Relaxed point defects in SnGa3MgP5 (P1)

Each is one defect in a periodic cell, named by the atoms that it adds and removes. Nearby atoms may have rearranged, and its site needn't be the most stable one. Unless it was free, the lattice is the bulk crystal's, which may come from another functional.

One interstitial Mg atom (Ga24Mg9P40Sn8, charge +1, atomic moments summing to 0.5 μB), relaxed in r2SCAN:
81
Lattice="-8.2398 -6.4862 -6.4966 8.2416 6.4862 -6.4988 4.4738 -12.9487 -0.0006" pbc="T T T"
Sn 0.06 0.009 -12.904
P 1.499 -10.496 -10.573
P -0.756 -4.016 -10.623
P 5.058 -9.044 -10.473
P 2.291 -6.409 -10.479
P 2.803 -2.553 -10.482
P 0.103 0.081 -10.408
Ga -2.236 -5.629 -9.775
Ga 1.41 -4.345 -9.757
Ga 0.011 -12.101 -9.745
Ga 3.66 -10.806 -9.711
Sn 7.452 -9.495 -9.748
Mg 0.742 -8.258 -9.737
Ga 4.458 -6.876 -9.742
Sn 5.14 -3.021 -9.736
Mg -1.45 -1.786 -9.723
Ga 2.291 -0.375 -9.704
P -3.696 -13.286 -7.384
P -5.887 -6.794 -7.355
P 4.549 -6.794 -7.388
P -2.258 -5.68 -7.377
P 8.218 -5.644 -7.357
P 1.336 -4.299 -7.393
P 5.97 0.811 -7.363
P -0.026 -12.143 -7.34
P 3.554 -10.762 -7.344
P 8.928 -1.816 -7.251
P 2.322 -0.315 -7.342
P 6.705 4.695 -7.299
P -0.65 -15.97 -7.152
P -2.903 -9.513 -7.236
P 7.594 -9.513 -7.223
P 0.686 -8.316 -7.207
P 5.34 -3.021 -7.225
P -1.535 -1.855 -7.192
Ga -2.216 -11.651 -6.581
Mg 5.22 -9.058 -6.554
Mg -3.046 -15.545 -6.493
Ga 0.77 -14.208 -6.456
Sn 4.457 -12.929 -6.473
Mg -5.268 -9.078 -6.499
Ga -1.505 -7.765 -6.494
Ga 8.964 -7.775 -6.457
Sn 2.221 -6.455 -6.49
Ga -4.403 -5.172 -6.514
Ga 6.008 -5.161 -6.532
Ga -0.813 -4.027 -6.495
Mg 2.955 -2.595 -6.506
Ga 6.749 -1.266 -6.499
Sn 10.453 0.037 -6.492
Ga 3.81 1.304 -6.522
Ga 7.405 2.481 -6.483
Ga 1.395 -10.459 -6.448
Ga 9.627 -3.92 -6.416
P -2.315 -11.732 -4.176
P -0.684 -4.217 -4.159
P 1.504 -10.517 -4.073
P -1.565 -7.769 -4.123
P 8.97 -7.69 -4.105
P -4.417 -5.281 -4.111
P 6.055 -5.221 -4.129
P 6.693 -1.217 -4.135
P 3.795 1.226 -4.12
P 0.756 -14.128 -4.047
P 5.187 -8.936 -4.034
P 2.359 -6.416 -3.979
P 2.799 -2.555 -3.991
P 4.53 -12.858 -3.93
Mg -1.348 -2.02 -3.421
Ga -0.176 -12.038 -3.313
Ga 3.794 -10.643 -3.334
Mg 0.762 -8.249 -3.278
Sn 5.176 -2.994 -3.257
Sn 7.494 -9.485 -3.194
Ga 4.536 -6.804 -3.243
Ga -2.243 -5.702 -3.247
Ga 1.467 -4.37 -3.237
Ga 2.264 -0.372 -3.218
Mg 2.235 -12.616 -2.226
P 3.551 -10.804 -0.895
P 1.325 -4.282 -0.882

One interstitial Ga atom (Ga25Mg8P40Sn8, charge +3), loosely relaxed in r2SCAN:
81
Lattice="-8.2398 -6.4862 -6.4966 8.2416 6.4862 -6.4988 4.4738 -12.9487 -0.0006" pbc="T T T"
Sn 2.235 -6.442 -12.941
P 1.446 -10.516 -10.582
P 4.549 -12.868 -10.506
P 4.904 -8.992 -10.532
P -0.755 -4.033 -10.509
P 2.306 -6.392 -10.428
P 2.822 -2.604 -10.44
Sn 7.194 -9.599 -9.924
Ga 3.596 -10.833 -9.763
Mg -1.484 -1.768 -9.773
Ga 2.249 -0.425 -9.762
Ga -0.046 -12.089 -9.721
Mg 0.747 -8.258 -9.735
Ga 4.484 -6.795 -9.699
Ga -2.241 -5.642 -9.727
Ga 1.406 -4.354 -9.673
Sn 5.184 -3.039 -9.694
P 8.022 -9.548 -7.492
P -3.684 -13.232 -7.366
P 3.603 -10.657 -7.407
P -5.884 -6.812 -7.391
P 2.381 -0.315 -7.402
P -0.008 -12.108 -7.321
P 4.585 -6.767 -7.346
P -2.263 -5.681 -7.328
P 8.212 -5.606 -7.316
P 1.334 -4.303 -7.294
P 6.029 0.772 -7.29
P -0.662 -15.991 -7.185
P -2.897 -9.5 -7.184
P 0.699 -8.303 -7.207
P 5.344 -3.008 -7.188
P -1.472 -1.77 -7.181
P 8.958 -1.814 -7.202
P 6.699 4.665 -7.011
Ga 0.734 -14.212 -6.575
Sn 4.595 -12.742 -6.553
Mg 5.352 -9.016 -6.561
Ga -4.421 -5.193 -6.551
Sn -3.705 -19.326 -6.534
Mg -3.066 -15.503 -6.548
Ga -2.189 -11.631 -6.508
Mg -5.264 -9.071 -6.452
Ga -1.481 -7.767 -6.47
Ga 6.036 -5.128 -6.498
Ga -0.842 -4.029 -6.455
Mg 2.971 -2.589 -6.474
Ga 3.872 1.247 -6.503
Ga 1.428 -10.423 -6.441
Ga 8.964 -7.609 -6.355
Sn 2.235 -6.477 -6.434
Ga 9.658 -3.941 -6.431
Ga 6.789 -1.313 -6.441
Ga 7.443 2.444 -6.342
Mg -1.38 -1.638 -4.645
P -4.477 -5.317 -4.157
P 0.592 -14.245 -4.067
P -2.189 -11.742 -4.101
P 1.486 -10.514 -4.096
P -1.563 -7.738 -4.096
P 6.011 -5.227 -4.101
P 6.664 -1.235 -4.078
P 3.802 1.246 -4.111
P 4.613 -12.784 -4.015
P 5.064 -9.002 -4.028
P 8.881 -7.699 -4.027
P 2.801 -2.562 -3.964
P 2.263 -6.361 -3.926
P -0.89 -4.009 -3.94
Ga 3.645 -10.766 -3.261
Ga 2.297 -0.382 -3.252
Ga 0.003 -12.068 -3.195
Sn 7.378 -9.505 -3.207
Mg 0.754 -8.263 -3.224
Ga 4.473 -6.808 -3.23
Ga -2.329 -5.744 -3.18
Sn 5.163 -3.019 -3.198
Ga 1.397 -4.288 -3.142
Ga -2.565 -2.64 -2.414
P 3.556 -10.734 -0.901
P 1.322 -4.269 -0.8

One interstitial Ga atom (Ga25Mg8P40Sn8, charge +1), relaxed in r2SCAN:
81
Lattice="-8.2398 -6.4862 -6.4966 8.2416 6.4862 -6.4988 4.4738 -12.9487 -0.0006" pbc="T T T"
P 1.523 -10.474 -10.579
P -0.734 -4.047 -10.608
P 5.086 -9.035 -10.458
P 2.349 -6.384 -10.466
P 2.852 -2.56 -10.486
P 0.131 -0.022 -10.513
Mg 0.595 -8.197 -9.857
Ga 0.016 -12.085 -9.752
Ga 3.715 -10.967 -9.798
Ga 4.611 -6.729 -9.814
Ga -2.252 -5.6 -9.751
Mg -1.481 -1.816 -9.759
Sn 7.458 -9.479 -9.727
Ga 1.426 -4.319 -9.729
Sn 5.204 -2.986 -9.74
Ga 2.314 -0.377 -9.735
Ga 2.979 -8.607 -8.604
P -3.68 -13.247 -7.358
P -0.017 -12.123 -7.361
P 3.579 -10.785 -7.383
P -5.903 -6.775 -7.38
P 4.539 -6.768 -7.391
P -2.27 -5.645 -7.362
P 1.304 -4.227 -7.37
P 2.335 -0.29 -7.373
P 5.975 0.842 -7.37
P 8.231 -5.633 -7.348
P -0.665 -15.954 -7.21
P -2.901 -9.485 -7.231
P 7.598 -9.473 -7.217
P 0.682 -8.265 -7.24
P 5.34 -3.014 -7.233
P -1.554 -1.827 -7.233
P 8.929 -1.804 -7.219
P 6.692 4.65 -7.243
Ga -2.181 -11.615 -6.566
Mg -3.043 -15.528 -6.501
Ga 0.745 -14.208 -6.492
Mg 5.241 -9.056 -6.474
Mg -5.277 -9.05 -6.509
Ga -1.527 -7.724 -6.482
Ga 9 -7.72 -6.493
Ga -4.433 -5.147 -6.534
Ga 6.069 -5.136 -6.535
Ga -0.856 -3.965 -6.454
Ga 9.655 -3.944 -6.453
Mg 2.973 -2.556 -6.503
Ga 6.729 -1.247 -6.53
Sn 0.008 -0.017 -6.463
Ga 3.816 1.335 -6.532
Ga 7.403 2.511 -6.462
Ga 1.394 -10.453 -6.44
Sn 2.192 -6.352 -6.436
P -2.12 -11.65 -4.161
P 6.576 -1.199 -4.166
P 0.692 -14.163 -4.123
P 1.521 -10.469 -4.092
P -1.545 -7.681 -4.112
P 8.938 -7.677 -4.121
P -4.43 -5.242 -4.127
P 6.054 -5.22 -4.13
P -0.748 -4.009 -4.107
P 3.799 1.274 -4.124
P 4.577 -12.857 -3.957
P 5.068 -9.006 -3.97
P 2.806 -2.547 -3.987
P 2.335 -6.361 -3.94
Mg 0.766 -8.23 -3.252
Ga -2.23 -5.599 -3.262
Mg -1.472 -1.766 -3.269
Ga 0.053 -12.078 -3.247
Ga 3.681 -10.794 -3.233
Sn 7.424 -9.456 -3.23
Ga 4.528 -6.821 -3.229
Ga 1.403 -4.312 -3.228
Sn 5.151 -3.016 -3.245
Ga 2.293 -0.35 -3.243
P 3.57 -10.755 -0.864
P 1.318 -4.263 -0.865
Sn 4.468 -12.938 -0.03
Sn 2.216 -6.423 -0.002

One interstitial Ga atom (Ga25Mg8P40Sn8, charge +2, atomic moments summing to 0.6 μB), loosely relaxed in r2SCAN:
81
Lattice="-8.2398 -6.4862 -6.4966 8.2416 6.4862 -6.4988 4.4738 -12.9487 -0.0006" pbc="T T T"
P 1.511 -10.474 -10.581
P -0.731 -4.046 -10.613
P 2.353 -6.394 -10.458
P 2.853 -2.57 -10.49
P 0.133 -0.022 -10.518
P 5.046 -9.023 -10.431
Mg 0.586 -8.197 -9.878
Ga 3.68 -10.993 -9.809
Ga 4.61 -6.697 -9.822
Ga -2.255 -5.588 -9.755
Sn 5.212 -2.977 -9.757
Mg -1.482 -1.816 -9.761
Ga 0.005 -12.089 -9.749
Sn 7.443 -9.486 -9.71
Ga 1.421 -4.322 -9.726
Ga 2.317 -0.384 -9.741
Ga 3.006 -8.604 -8.604
P -3.676 -13.249 -7.35
P -0.024 -12.129 -7.36
P 3.559 -10.766 -7.391
P -5.904 -6.778 -7.383
P 4.512 -6.781 -7.399
P -2.26 -5.619 -7.367
P 1.306 -4.223 -7.371
P 2.341 -0.285 -7.381
P 5.978 0.835 -7.376
P 8.236 -5.645 -7.344
P -0.666 -15.958 -7.201
P -2.887 -9.484 -7.248
P 7.596 -9.473 -7.206
P 0.771 -8.282 -7.244
P 5.337 -3.03 -7.244
P -1.554 -1.804 -7.234
P 8.923 -1.809 -7.219
P 6.695 4.644 -7.246
Ga -2.183 -11.615 -6.565
Mg -3.052 -15.53 -6.491
Ga 0.739 -14.21 -6.487
Mg -5.268 -9.047 -6.513
Ga -1.533 -7.709 -6.529
Ga 9.008 -7.727 -6.486
Ga -4.437 -5.154 -6.536
Ga 6.087 -5.142 -6.53
Ga 9.651 -3.942 -6.46
Mg 2.973 -2.554 -6.504
Ga 6.727 -1.255 -6.531
Sn 0.031 -0.017 -6.459
Ga 3.823 1.337 -6.534
Ga 7.409 2.506 -6.468
Ga 1.392 -10.487 -6.418
Mg 5.249 -9.06 -6.449
Sn 2.201 -6.32 -6.403
Ga -0.844 -3.945 -6.445
P -2.112 -11.644 -4.161
P -1.532 -7.674 -4.155
P 6.57 -1.192 -4.167
P 0.675 -14.175 -4.12
P 1.516 -10.476 -4.08
P 8.937 -7.675 -4.118
P -4.438 -5.243 -4.132
P 6.043 -5.226 -4.128
P -0.746 -4.006 -4.103
P 3.8 1.278 -4.129
P 4.574 -12.847 -3.958
P 5.066 -9.008 -3.957
P 2.799 -2.541 -3.99
P 2.334 -6.358 -3.918
Mg 0.764 -8.231 -3.251
Ga -2.229 -5.595 -3.269
Sn 5.141 -3.014 -3.259
Mg -1.48 -1.764 -3.271
Ga 0.056 -12.091 -3.239
Ga 3.677 -10.791 -3.223
Sn 7.425 -9.457 -3.224
Ga 4.526 -6.827 -3.219
Ga 1.405 -4.304 -3.22
Ga 2.296 -0.342 -3.245
P 3.566 -10.756 -0.856
P 1.327 -4.264 -0.858
Sn 4.467 -12.942 -0.039
Sn 2.214 -6.434 -0.007

One interstitial Sn atom (Ga24Mg8P40Sn9, charge +2), relaxed in r2SCAN:
81
Lattice="-8.2398 -6.4862 -6.4966 8.2416 6.4862 -6.4988 4.4738 -12.9487 -0.0006" pbc="T T T"
P 1.54 -10.48 -10.582
P -0.727 -4.079 -10.62
P 5.116 -9.054 -10.484
P 2.367 -6.382 -10.486
P 2.867 -2.59 -10.5
P 0.161 -0.114 -10.547
Mg 0.467 -8.165 -9.892
Ga 3.747 -11.097 -9.829
Ga 4.676 -6.668 -9.849
Ga -2.271 -5.595 -9.754
Sn 5.216 -2.983 -9.75
Mg -1.487 -1.859 -9.764
Ga 0.015 -12.095 -9.748
Sn 7.486 -9.491 -9.718
Ga 1.424 -4.321 -9.722
Ga 2.345 -0.407 -9.745
Sn 2.958 -8.634 -8.736
P -3.67 -13.256 -7.367
P -0.016 -12.136 -7.367
P 3.599 -10.855 -7.379
P -5.892 -6.79 -7.392
P 4.558 -6.764 -7.396
P -2.277 -5.644 -7.371
P 8.255 -5.644 -7.351
P 1.304 -4.229 -7.371
P 2.354 -0.304 -7.386
P 5.974 0.832 -7.385
P 6.697 4.624 -7.258
P -0.656 -15.958 -7.219
P -2.902 -9.493 -7.249
P 7.608 -9.479 -7.216
P 0.664 -8.273 -7.227
P 5.345 -3.035 -7.248
P -1.554 -1.843 -7.242
P 8.925 -1.814 -7.223
Ga -2.179 -11.616 -6.588
Ga 6.718 -1.257 -6.557
Mg -3.034 -15.54 -6.532
Ga 0.749 -14.217 -6.496
Mg -5.275 -9.064 -6.521
Mg 5.26 -9.082 -6.463
Ga -1.564 -7.719 -6.487
Ga 9.018 -7.732 -6.497
Ga -4.44 -5.152 -6.544
Ga 6.108 -5.135 -6.536
Ga -0.857 -3.977 -6.458
Ga 9.674 -3.941 -6.475
Mg 2.985 -2.569 -6.509
Sn 0.039 -0.081 -6.452
Ga 3.822 1.328 -6.538
Ga 7.41 2.49 -6.473
Ga 1.397 -10.487 -6.432
Sn 2.193 -6.338 -6.419
P -2.073 -11.618 -4.188
P 6.491 -1.193 -4.204
P 0.7 -14.171 -4.129
P 1.537 -10.472 -4.094
P -1.538 -7.68 -4.122
P 8.948 -7.677 -4.128
P -4.429 -5.252 -4.138
P 6.06 -5.225 -4.137
P -0.75 -4.019 -4.117
P 3.793 1.277 -4.135
P 5.077 -9.009 -3.972
P 2.792 -2.56 -3.999
P 0.11 0.084 -3.956
P 2.342 -6.364 -3.933
Mg 0.771 -8.235 -3.261
Ga -2.231 -5.602 -3.271
Sn 5.124 -3.034 -3.257
Mg -1.466 -1.779 -3.279
Ga 2.304 -0.359 -3.251
Ga 0.082 -12.086 -3.249
Ga 3.695 -10.797 -3.243
Sn 7.431 -9.456 -3.237
Ga 4.537 -6.83 -3.237
Ga 1.395 -4.318 -3.235
P 3.584 -10.774 -0.872
P 1.323 -4.275 -0.872
Sn 0.004 -0.019 -0.064
Sn 2.221 -6.438 -0.033

P in place of one Mg atom (Ga24Mg7P41Sn8, charge +3), relaxed in r2SCAN:
80
Lattice="-8.2398 -6.4862 -6.4966 8.2416 6.4862 -6.4988 4.4738 -12.9487 -0.0006" pbc="T T T"
Sn 2.246 -6.457 -12.968
P -0.762 -4.022 -10.672
P 1.528 -10.49 -10.577
P 5.132 -8.989 -10.479
P 2.355 -6.385 -10.462
P 0.097 0.061 -10.52
P 2.875 -2.582 -10.446
Ga 0.046 -12.117 -9.768
Ga 3.707 -10.811 -9.752
Mg 0.778 -8.234 -9.766
Ga -2.261 -5.621 -9.769
Ga 1.411 -4.341 -9.75
Mg -1.465 -1.787 -9.833
Sn 7.454 -9.545 -9.699
Ga 4.539 -6.806 -9.715
Sn 5.263 -2.993 -9.723
Ga 2.275 -0.406 -9.748
P 6.711 4.656 -7.462
P -3.677 -13.255 -7.371
P 3.583 -10.769 -7.365
P -5.89 -6.812 -7.356
P 4.559 -6.768 -7.357
P 1.308 -4.282 -7.363
P 2.313 -0.311 -7.363
P 0.006 -12.149 -7.347
P -2.248 -5.644 -7.346
P 8.229 -5.618 -7.347
P -1.531 -1.838 -7.315
P 5.953 0.795 -7.344
P -0.641 -15.957 -7.203
P -2.876 -9.503 -7.201
P 7.577 -9.505 -7.209
P 0.703 -8.305 -7.243
P 5.371 -3.018 -7.212
P 8.947 -1.813 -7.219
Ga 8.927 -7.718 -6.566
Ga -4.413 -5.152 -6.558
Mg 2.983 -2.596 -6.553
Sn -3.728 -19.348 -6.536
Mg -3.022 -15.511 -6.506
Ga 0.819 -14.23 -6.548
Sn 4.434 -12.958 -6.547
Ga -2.171 -11.648 -6.543
Ga 1.416 -10.442 -6.491
Mg -5.243 -9.079 -6.456
Mg 5.19 -9.041 -6.502
Ga -1.469 -7.74 -6.509
Sn 2.216 -6.446 -6.498
Ga 6.043 -5.156 -6.523
Ga -0.847 -3.922 -6.502
Ga 6.77 -1.286 -6.471
Ga 3.794 1.307 -6.511
Ga 7.437 2.418 -6.533
Ga 9.647 -3.944 -6.421
P 8.953 -7.715 -4.187
P 0.91 -14.227 -4.053
P -2.126 -11.743 -4.131
P 1.497 -10.461 -4.129
P -1.516 -7.623 -4.134
P -4.453 -5.263 -4.147
P 6.062 -5.267 -4.12
P 6.692 -1.215 -4.106
P 3.723 1.217 -4.112
P 5.051 -9.078 -3.978
P 2.277 -6.343 -3.984
P -0.816 -3.807 -4.023
P 2.878 -2.572 -4.02
P -0.062 -0.106 -3.916
P -1.485 -1.769 -3.265
Ga 0.077 -12.037 -3.214
Ga 3.59 -10.806 -3.196
Sn 7.426 -9.472 -3.243
Mg 0.767 -8.218 -3.242
Ga 4.475 -6.836 -3.235
Ga -2.312 -5.598 -3.212
Ga 1.483 -4.261 -3.192
Sn 5.233 -3.036 -3.218
Ga 2.289 -0.472 -3.193
P 3.557 -10.733 -0.856
P 1.359 -4.278 -0.858

P in place of one Mg atom (Ga24Mg7P41Sn8, charge +1), loosely relaxed in r2SCAN:
80
Lattice="-8.2398 -6.4862 -6.4966 8.2416 6.4862 -6.4988 4.4738 -12.9487 -0.0006" pbc="T T T"
Sn 2.232 -6.448 -12.967
P 1.487 -10.503 -10.601
P -0.715 -3.981 -10.643
P 0.084 0.039 -10.582
P 5.047 -9.041 -10.504
P 2.345 -6.389 -10.452
P 2.886 -2.6 -10.468
Ga 0.022 -12.12 -9.757
Ga 3.656 -10.855 -9.791
Mg 0.78 -8.251 -9.752
Ga -2.184 -5.574 -9.755
Ga 2.265 -0.417 -9.783
Sn 7.352 -9.583 -9.699
Ga 4.53 -6.852 -9.723
Ga 1.432 -4.33 -9.732
Sn 5.26 -3.042 -9.727
Mg -1.463 -1.765 -9.748
P -3.687 -13.248 -7.366
P 3.572 -10.761 -7.42
P -5.874 -6.805 -7.395
P 4.555 -6.771 -7.359
P 8.232 -5.648 -7.355
P 2.332 -0.31 -7.408
P 6.621 4.563 -7.435
P 0 -12.162 -7.335
P -2.239 -5.629 -7.339
P 1.299 -4.274 -7.344
P 5.971 0.784 -7.338
P -0.634 -15.96 -7.216
P -2.87 -9.5 -7.209
P 7.536 -9.529 -7.201
P 0.708 -8.313 -7.225
P 5.361 -3.025 -7.208
P -1.485 -1.769 -7.212
P 8.949 -1.821 -7.232
Ga -4.424 -5.159 -6.55
Mg -3.025 -15.529 -6.525
Ga 0.817 -14.245 -6.486
Ga -2.172 -11.651 -6.533
Ga 1.429 -10.467 -6.477
Mg -5.244 -9.066 -6.484
Mg 5.159 -9.052 -6.494
Ga 8.922 -7.756 -6.545
Ga -1.47 -7.734 -6.501
Sn 2.214 -6.436 -6.485
Ga 6.052 -5.159 -6.53
Ga 9.661 -3.965 -6.453
Mg 2.971 -2.579 -6.53
Ga 6.771 -1.29 -6.469
Ga 3.811 1.296 -6.525
Ga 7.416 2.446 -6.504
Sn 4.526 -12.85 -6.448
Ga -0.862 -3.903 -6.441
P 8.956 -7.705 -4.162
P -2.124 -11.787 -4.124
P 1.531 -10.515 -4.119
P -1.527 -7.686 -4.124
P -4.461 -5.283 -4.141
P 6.058 -5.217 -4.122
P 6.704 -1.197 -4.098
P 3.863 1.276 -4.124
P 0.764 -14.349 -4.022
P 4.711 -12.721 -3.978
P 5.062 -8.944 -3.977
P 2.266 -6.32 -3.969
P -0.881 -3.94 -3.995
P 2.849 -2.517 -4.001
Ga 3.704 -10.741 -3.254
Sn 7.424 -9.464 -3.253
Mg 0.782 -8.255 -3.268
P -1.591 -1.872 -3.265
Ga 2.363 -0.321 -3.255
Ga 0.097 -12.129 -3.235
Ga 4.478 -6.762 -3.234
Ga -2.308 -5.667 -3.21
Ga 1.417 -4.234 -3.203
Sn 5.207 -2.999 -3.231
P 3.568 -10.744 -0.895
P 1.341 -4.269 -0.853
Sn 4.469 -12.938 -0.136

P in place of one Mg atom (Ga24Mg7P41Sn8, charge +2, atomic moments summing to 0.5 μB), loosely relaxed in r2SCAN:
80
Lattice="-8.2398 -6.4862 -6.4966 8.2416 6.4862 -6.4988 4.4738 -12.9487 -0.0006" pbc="T T T"
Sn 2.239 -6.452 -12.968
P -0.743 -4.006 -10.655
P 1.507 -10.498 -10.589
P 5.094 -9.015 -10.493
P 2.349 -6.387 -10.457
P 2.877 -2.592 -10.458
P 0.092 0.051 -10.545
Ga 0.032 -12.119 -9.761
Ga 3.683 -10.828 -9.773
Mg 0.779 -8.243 -9.759
Ga -2.227 -5.602 -9.762
Mg -1.464 -1.777 -9.791
Ga 2.274 -0.41 -9.766
Sn 7.407 -9.565 -9.701
Ga 4.534 -6.83 -9.72
Ga 1.419 -4.336 -9.741
Sn 5.258 -3.019 -9.725
P -3.681 -13.253 -7.369
P 3.577 -10.758 -7.397
P -5.885 -6.809 -7.379
P 4.555 -6.765 -7.359
P 1.302 -4.277 -7.353
P 2.326 -0.31 -7.389
P 6.665 4.602 -7.437
P 0.002 -12.155 -7.34
P -2.245 -5.635 -7.342
P 8.23 -5.633 -7.349
P -1.506 -1.801 -7.264
P 5.963 0.787 -7.34
P -0.635 -15.957 -7.207
P -2.874 -9.502 -7.204
P 7.554 -9.516 -7.205
P 0.705 -8.308 -7.234
P 5.364 -3.021 -7.21
P 8.949 -1.817 -7.227
Ga 8.925 -7.738 -6.556
Ga -4.42 -5.157 -6.554
Mg -3.023 -15.523 -6.518
Ga 0.821 -14.234 -6.514
Sn 4.483 -12.899 -6.51
Ga -2.171 -11.649 -6.536
Ga 1.421 -10.453 -6.484
Mg -5.244 -9.072 -6.471
Mg 5.173 -9.042 -6.502
Ga -1.471 -7.737 -6.506
Sn 2.213 -6.439 -6.49
Ga 6.047 -5.156 -6.526
Ga -0.855 -3.91 -6.469
Mg 2.975 -2.588 -6.538
Ga 6.771 -1.29 -6.472
Ga 3.804 1.303 -6.522
Ga 7.426 2.429 -6.516
Ga 9.653 -3.954 -6.437
P 8.955 -7.708 -4.177
P -2.126 -11.765 -4.126
P 1.515 -10.49 -4.124
P -1.52 -7.662 -4.13
P -4.452 -5.276 -4.144
P 6.058 -5.242 -4.12
P 6.698 -1.209 -4.104
P 3.793 1.252 -4.122
P 0.835 -14.29 -4.033
P 4.585 -12.859 -3.971
P 5.058 -9.016 -3.98
P 2.276 -6.332 -3.973
P -0.856 -3.878 -4.004
P 2.859 -2.542 -4.007
Mg 0.777 -8.238 -3.255
Ga 0.086 -12.084 -3.223
Ga 3.65 -10.778 -3.227
Sn 7.427 -9.463 -3.244
Ga 4.482 -6.806 -3.234
Ga -2.305 -5.642 -3.21
Ga 1.446 -4.247 -3.199
Sn 5.217 -3.016 -3.223
P -1.546 -1.83 -3.249
Ga 2.322 -0.386 -3.231
P 3.562 -10.743 -0.875
P 1.349 -4.273 -0.856
Sn 4.489 -12.903 -0.08

P in place of one Ga atom (Ga23Mg8P41Sn8, charge +2), relaxed in r2SCAN:
80
Lattice="-8.2398 -6.4862 -6.4966 8.2416 6.4862 -6.4988 4.4738 -12.9487 -0.0006" pbc="T T T"
Sn 4.462 -12.931 -12.979
Sn 2.209 -6.431 -12.972
P 1.497 -10.507 -10.594
P -0.738 -4.019 -10.599
P 5.054 -9.023 -10.488
P 2.336 -6.39 -10.459
P 2.84 -2.566 -10.491
P 0.095 0.072 -10.46
Ga 0.031 -12.138 -9.795
Ga 3.662 -10.821 -9.753
Sn 7.393 -9.527 -9.779
Mg 0.766 -8.25 -9.771
Ga -2.212 -5.63 -9.769
Mg -1.484 -1.779 -9.789
Ga 4.51 -6.841 -9.712
Ga 1.425 -4.334 -9.745
Sn 5.189 -3.01 -9.723
Ga 2.274 -0.396 -9.735
P -3.704 -13.268 -7.384
P 3.575 -10.732 -7.384
P 4.54 -6.766 -7.357
P -5.904 -6.72 -7.374
P -2.248 -5.694 -7.366
P 8.235 -5.656 -7.388
P 1.295 -4.254 -7.376
P 2.3 -0.323 -7.365
P 0.028 -12.25 -7.313
P 7.594 -9.475 -7.264
P 5.98 0.819 -7.348
P 6.704 4.655 -7.269
P -0.568 -15.883 -7.18
P -2.848 -9.556 -7.219
P 0.691 -8.325 -7.24
P 5.345 -3.016 -7.21
P -1.669 -1.792 -7.192
P 8.938 -1.816 -7.223
Ga 6.058 -5.157 -6.55
Ga 3.806 1.321 -6.551
Mg -3.05 -15.503 -6.494
P 0.753 -14.239 -6.498
Sn 4.461 -12.856 -6.458
Ga -2.22 -11.703 -6.495
Mg -5.244 -9.041 -6.523
Mg 5.218 -9.028 -6.5
Ga -1.48 -7.784 -6.478
Ga 9.007 -7.733 -6.546
Sn 2.201 -6.434 -6.481
Ga -4.366 -5.182 -6.488
Ga 9.66 -3.961 -6.467
Mg 2.968 -2.591 -6.481
Ga 6.753 -1.267 -6.493
Ga 7.404 2.512 -6.463
Ga 1.456 -10.44 -6.427
Ga -0.857 -4.038 -6.427
P 0.692 -14.189 -4.253
P 8.949 -7.703 -4.172
P -2.202 -11.733 -4.111
P 1.524 -10.483 -4.09
P -1.546 -7.718 -4.113
P -4.419 -5.273 -4.105
P 6.065 -5.249 -4.126
P -0.736 -4.043 -4.093
P 6.695 -1.224 -4.123
P 3.822 1.243 -4.126
P 4.582 -12.858 -3.959
P 5.083 -9.032 -3.96
P 2.332 -6.382 -3.97
P 2.847 -2.558 -3.96
Ga 0.004 -12.048 -3.293
Sn 7.453 -9.468 -3.287
Ga 4.517 -6.832 -3.253
Mg -1.427 -1.788 -3.3
Ga 3.678 -10.813 -3.208
Mg 0.768 -8.233 -3.248
Ga -2.213 -5.641 -3.233
Ga 1.436 -4.332 -3.222
Sn 5.213 -3.023 -3.239
Ga 2.305 -0.364 -3.245
P 3.593 -10.757 -0.851
P 1.327 -4.262 -0.861
